Relaxed crystal structures

TiTaFeB2 (Cmmm), relaxed in r2SCAN:
{"group": "Cmmm", "cell": {"a": 8.135, "b": 8.117, "c": 3.265}, "sites": [["Ta", "4h", 0.18, 0, 0.5], ["Ti", "4j", 0, 0.3214, 0.5], ["Fe", "4e", 0.25, 0.25, 0], ["B", "4g", 0.3908, 0, 0], ["B", "4i", 0, 0.1144, 0]]}

Mo4FeNiB4 (P4/mnc), relaxed in r2SCAN:
{"group": "P4/mnc", "cell": {"a": 5.74, "c": 6.306}, "sites": [["Mo", "8g", 0.1785, 0.6785, 0.25], ["Fe", "2a", 0, 0, 0], ["Ni", "2b", 0, 0, 0.5], ["B", "8h", 0.3912, 0.8855, 0]]}

WReFe2B2 (Pmn21), relaxed in r2SCAN:
{"group": "Pmn2_1", "cell": {"a": 3.078, "b": 5.788, "c": 6.977}, "sites": [["W", "2a", 0, 0.7758, 0.17], ["Re", "2a", 0, 0.2771, 0.3307], ["Fe", "2a", 0, 0.8949, 0.5572], ["Fe", "2a", 0, 0.3897, 0.9423], ["B", "2a", 0, 0.521, 0.6387], ["B", "2a", 0, 0.01, 0.8626]]}

TaWFe2B2 (Pmn21), relaxed in r2SCAN:
{"group": "Pmn2_1", "cell": {"a": 3.171, "b": 5.857, "c": 6.964}, "sites": [["W", "2a", 0, 0.7828, 0.17], ["Ta", "2a", 0, 0.2835, 0.3278], ["Fe", "2a", 0, 0.8883, 0.5578], ["Fe", "2a", 0, 0.3886, 0.9404], ["B", "2a", 0, 0.5064, 0.6313], ["B", "2a", 0, 0.0178, 0.8664]]}

TaReFe2B2 (Pmn21), relaxed in r2SCAN:
{"group": "Pmn2_1", "cell": {"a": 3.134, "b": 5.84, "c": 6.96}, "sites": [["Ta", "2a", 0, 0.7804, 0.17], ["Re", "2a", 0, 0.2811, 0.3303], ["Fe", "2a", 0, 0.8934, 0.5569], ["Fe", "2a", 0, 0.3873, 0.9409], ["B", "2a", 0, 0.5266, 0.6361], ["B", "2a", 0, 0.0041, 0.8635]]}

Mn2Fe2Ir4B (P4/mmm), relaxed in r2SCAN:
{"group": "P4/mmm", "cell": {"a": 4.109, "c": 6.959}, "sites": [["B", "1a", 0, 0, 0], ["Mn", "2f", 0, 0.5, 0], ["Fe", "2e", 0, 0.5, 0.5], ["Ir", "2g", 0, 0, 0.2786], ["Ir", "2h", 0.5, 0.5, 0.2677]]}

FeIr2B (Pnma), relaxed in r2SCAN:
{"group": "Pnma", "cell": {"a": 5.25, "b": 7.28, "c": 4.952}, "sites": [["Fe", "4c", 0.0311, 0.25, 0.8443], ["Ir", "8d", 0.1855, 0.0532, 0.3275], ["B", "4c", 0.8836, 0.25, 0.429]]}

Mn2FeIr5B2 (P4/mbm), relaxed in r2SCAN:
{"group": "P4/mbm", "cell": {"a": 9.363, "c": 2.892}, "sites": [["Mn", "4g", 0.1777, 0.6777, 0], ["Fe", "2a", 0, 0, 0], ["Ir", "2c", 0, 0.5, 0.5], ["Ir", "8j", 0.0699, 0.2144, 0.5], ["B", "4g", 0.3737, 0.8737, 0]]}

Ta4MnFeB4 (P4/mnc), relaxed in r2SCAN:
{"group": "P4/mnc", "cell": {"a": 5.846, "c": 6.546}, "sites": [["Ta", "8g", 0.1806, 0.6806, 0.25], ["Fe", "2a", 0, 0, 0], ["Mn", "2b", 0, 0, 0.5], ["B", "8h", 0.3915, 0.8874, 0]]}

MoReFeB2 (Cmmm), relaxed in r2SCAN:
{"group": "Cmmm", "cell": {"a": 8.065, "b": 8.26, "c": 3.106}, "sites": [["Re", "4h", 0.1763, 0, 0.5], ["Mo", "4j", 0, 0.3233, 0.5], ["Fe", "4e", 0.25, 0.25, 0], ["B", "4g", 0.3868, 0, 0], ["B", "4i", 0, 0.1126, 0]]}

MoReFeB2 (Cmmm), relaxed in PBE:
{"group": "Cmmm", "cell": {"a": 8.012, "b": 8.192, "c": 3.145}, "sites": [["Re", "4h", 0.1761, 0, 0.5], ["Mo", "4j", 0, 0.3236, 0.5], ["Fe", "4e", 0.25, 0.25, 0], ["B", "4g", 0.3851, 0, 0], ["B", "4i", 0, 0.1145, 0]]}
